Relaxed structures from a DFT study of gaseous AlCl(NHtBu); name: (tert-butylamido)chloroaluminium

They can include metastable forms and fragments. An ion may have rearranged or come apart. Learned potentials proposed many of the starting structures.

The neutral form of AlCl(NHtBu) (1 Al, 4 C, 1 Cl, 10 H and 1 N atoms, doublet), relaxed in ωB97X-D3(BJ):
17
pbc="F F F"
Al -0.059 -1.278 -2.431
Cl 1.097 -1.176 -4.206
C -0.451 1.548 0.316
C -0.022 0.078 0.194
C -1.227 -0.832 0.444
C 1.079 -0.228 1.221
N 0.486 -0.174 -1.158
H -1.246 1.778 -0.41
H 0.4 2.218 0.112
H -0.824 1.773 1.329
H -1.637 -0.673 1.452
H -0.941 -1.894 0.359
H -2.03 -0.629 -0.284
H 0.732 -0.034 2.249
H 1.965 0.401 1.038
H 1.389 -1.282 1.148
H 1.29 0.405 -1.371

The cation of AlCl(NHtBu) (1 Al, 4 C, 1 Cl, 10 H and 1 N atoms, charge +1, singlet), relaxed in ωB97X-D3(BJ):
17
pbc="F F F"
Al 0.636 -0.526 -2.107
Cl 0.571 -1.479 -3.885
C -0.77 1.415 0.571
C 0.076 0.185 0.24
C -0.798 -0.893 -0.44
C 0.752 -0.394 1.484
N 1.081 0.5 -0.811
H -1.269 1.812 -0.327
H -0.127 2.209 0.981
H -1.535 1.178 1.326
H -1.625 -1.277 0.173
H -0.218 -1.828 -0.671
H -1.337 -0.496 -1.344
H 0.008 -0.658 2.251
H 1.434 0.352 1.918
H 1.342 -1.291 1.238
H 1.779 1.193 -0.598

The anion of AlCl(NHtBu) (1 Al, 4 C, 1 Cl, 10 H and 1 N atoms, charge -1, singlet), relaxed in ωB97X-D3(BJ):
17
pbc="F F F"
Al -0.206 -1.499 -2.457
Cl 1.402 -0.834 -3.993
C -0.465 1.53 0.253
C -0.044 0.049 0.164
C -1.236 -0.829 0.564
C 1.11 -0.197 1.159
N 0.373 -0.28 -1.187
H -1.299 1.722 -0.441
H 0.374 2.184 -0.042
H -0.778 1.812 1.275
H -1.57 -0.594 1.59
H -0.967 -1.896 0.513
H -2.079 -0.676 -0.128
H 0.824 0.055 2.197
H 1.986 0.416 0.885
H 1.415 -1.255 1.121
H 1.16 0.293 -1.473

The neutral form of Al(NHtBu) (1 Al, 4 C, 10 H and 1 N atoms, singlet), relaxed in ωB97X-D3(BJ):
16
pbc="F F F"
Al 2.107 -2.074 0.571
C -0.419 0.949 1.123
C -0.008 -0.074 0.053
C -1.211 -0.395 -0.846
C 1.131 0.501 -0.797
N 0.487 -1.299 0.69
H 0.439 1.194 1.769
H -1.218 0.538 1.762
H -0.794 1.879 0.667
H -0.925 -1.121 -1.623
H -2.029 -0.837 -0.253
H -1.6 0.512 -1.337
H 1.442 -0.218 -1.574
H 0.822 1.428 -1.305
H 2.007 0.74 -0.169
H -0.232 -1.723 1.268

The cation of Al(NHtBu) (1 Al, 4 C, 10 H and 1 N atoms, charge +1, doublet), relaxed in ωB97X-D3(BJ):
16
pbc="F F F"
Al -1.819 1.838 -0.545
C -0.328 0.85 1.106
C -0.019 -0.029 -0.118
C 1.45 0.119 -0.522
C -0.382 -1.488 0.17
N -0.9 0.517 -1.183
H -1.395 0.748 1.427
H -0.058 1.92 0.923
H 0.245 0.584 2.007
H 1.706 1.171 -0.717
H 1.65 -0.458 -1.437
H 2.112 -0.265 0.27
H -1.437 -1.584 0.469
H -0.224 -2.101 -0.73
H 0.252 -1.897 0.971
H -0.853 0.075 -2.089
